Relaxed point defects in LiNiSbO4 (P4122)

Each is one defect in a periodic cell, named by the atoms that it adds and removes. Nearby atoms may have rearranged, and its site needn't be the most stable one. Unless it was free, the lattice is the bulk crystal's, which may come from another functional.

One O vacancy (Li16Ni16O63Sb16), relaxed in r2SCAN+U:
111
Lattice="6.0558 6.0558 -8.5129 6.0558 -6.0558 -8.5129 -6.0558 -6.0558 -8.5129" pbc="T T T"
Ni 4.627 -6.054 -23.413
Sb 3.034 -7.479 -21.285
O 4.493 -6.197 -21.333
Li 4.571 -4.57 -20.22
O 2.894 -7.643 -19.278
Sb 7.459 -3.025 -19.151
O 6.178 -1.569 -19.19
O 6.188 -4.496 -19.092
O 2.888 -4.464 -19.036
Li 4.558 -1.475 -18.079
Li 10.601 -1.488 -18.084
O 1.6 -9.201 -17.145
O 1.559 -5.912 -17.08
O 1.593 -3.168 -17.137
O 7.636 -3.172 -17.135
Ni 0.026 -10.656 -17.017
Sb 3.02 -4.639 -17.023
Ni 6.046 -4.627 -17.017
O 4.476 -5.934 -16.946
O 4.461 -3.182 -16.91
Li 1.503 -1.464 -15.959
Li 7.545 -1.478 -15.963
Li 1.491 -7.536 -15.943
O 3.15 -4.451 -15.01
O -0.124 -10.538 -14.936
Sb -1.412 -9.091 -14.89
Ni -1.456 -6.052 -14.895
Ni 4.512 -6.045 -14.874
O -0.149 -4.492 -14.945
O 5.877 -4.526 -14.936
Sb -1.42 -3.026 -14.896
Sb 4.632 -3.02 -14.9
O -0.135 -1.571 -14.856
O 5.922 -1.577 -14.854
Ni 4.644 0.048 -14.894
O -0.158 -7.615 -14.837
O 3.09 -7.561 -14.768
O 3.177 -1.58 -14.784
O 9.231 -1.59 -14.784
Li 1.561 1.523 -13.859
Li 1.476 -4.581 -13.824
Li 7.527 -4.565 -13.83
Li 7.552 1.459 -13.848
O -1.624 -8.944 -12.884
O -1.586 -2.887 -12.888
O 4.467 -2.886 -12.89
Ni -0.023 -7.49 -12.755
Sb 2.998 -7.505 -12.793
O -1.607 -6.195 -12.817
O 4.48 -6.205 -12.829
Ni 0.012 -1.435 -12.779
Sb 3.041 -1.408 -12.777
Ni 6.063 -1.445 -12.773
O 4.503 -0.136 -12.812
O 1.552 -6.199 -12.699
O 1.604 -2.88 -12.669
O 7.656 -2.89 -12.655
O 1.581 -0.129 -12.735
O 7.632 -0.143 -12.725
O 1.552 -8.955 -12.646
Li -1.496 -4.566 -11.692
Li 4.576 -4.564 -11.71
Li 4.56 1.52 -11.735
O -3.182 -7.652 -10.763
O 2.867 -7.653 -10.761
O 2.894 -1.589 -10.764
Sb 1.432 -3.034 -10.665
O 0.157 -1.567 -10.701
O 6.206 -1.572 -10.697
Ni 1.447 0.005 -10.654
Ni 1.45 -6.064 -10.645
O 0.159 -4.492 -10.616
O 6.202 -4.487 -10.588
Sb 7.489 -3.031 -10.638
Ni 7.498 -0.002 -10.646
O 6.193 1.569 -10.592
Sb 7.474 3.022 -10.629
O 6.199 4.494 -10.641
O -3.176 -4.471 -10.525
O 2.906 -4.46 -10.533
O 2.877 1.597 -10.523
Li -1.488 -1.507 -9.607
Li 4.594 -1.483 -9.598
O 1.594 -5.918 -8.57
O 1.617 -3.162 -8.649
O 1.573 0.141 -8.56
O -4.452 -5.878 -8.531
O -1.56 -5.917 -8.464
O 4.512 -5.909 -8.468
Sb -2.984 -4.587 -8.486
Ni 0.012 -4.628 -8.533
Sb 3.048 -4.638 -8.524
O -1.547 -3.176 -8.504
O 4.471 0.14 -8.465
Sb 3.026 1.439 -8.518
Ni 6.049 1.439 -8.512
O 4.467 -3.156 -8.391
O 4.463 2.891 -8.397
Li 1.828 -1.501 -7.675
O -0.078 -4.509 -6.464
O 3.182 -4.465 -6.508
O -2.769 -4.343 -6.507
O 3.161 1.598 -6.505
Sb -1.211 -2.873 -6.446
O 3.155 -1.601 -6.273
O -1.601 -2.851 -4.334
Sb 2.998 -1.425 -4.26
O 1.512 -0.17 -4.227
O 1.544 -2.876 -4.139
Ni -0.063 -1.446 -4.146
Ni 1.454 0.009 -2.095
